Relaxed surfaces of YNb3O6 (P63/mcm)

Miller indices refer to the conventional cell with roughly a = 5.1 Å, c = 11.3 Å. A slab's termination, or an adsorbate's site, needn't be the most stable one. Unless it was free, the lattice is the bulk crystal's, which may come from another functional.

A (0001) slab (6 Nb, 12 O and 2 Y atoms), relaxed in r2SCAN with the first 10 atoms held:
20
Lattice="5.0535 0 0 -2.5268 4.3765 0 0 0 25.2585" pbc="T T F"
Nb 3.348 0 10.534
Nb 0.853 1.477 10.534
Nb -1.674 2.899 10.534
O 1.65 0 11.84
O -0.825 1.429 11.84
O 1.702 2.948 11.84
Y 0 0 13.419
O 3.404 0 14.998
O 0.825 1.429 14.998
O -1.702 2.948 14.998
Y 0 0 7.728
O 1.635 0 9.203
O -0.818 1.416 9.203
O 1.709 2.96 9.203
Nb 1.751 0 16.323
Nb -0.876 1.517 16.323
Nb 1.651 2.86 16.323
O 3.412 0 17.472
O 0.821 1.422 17.472
O -1.706 2.955 17.472
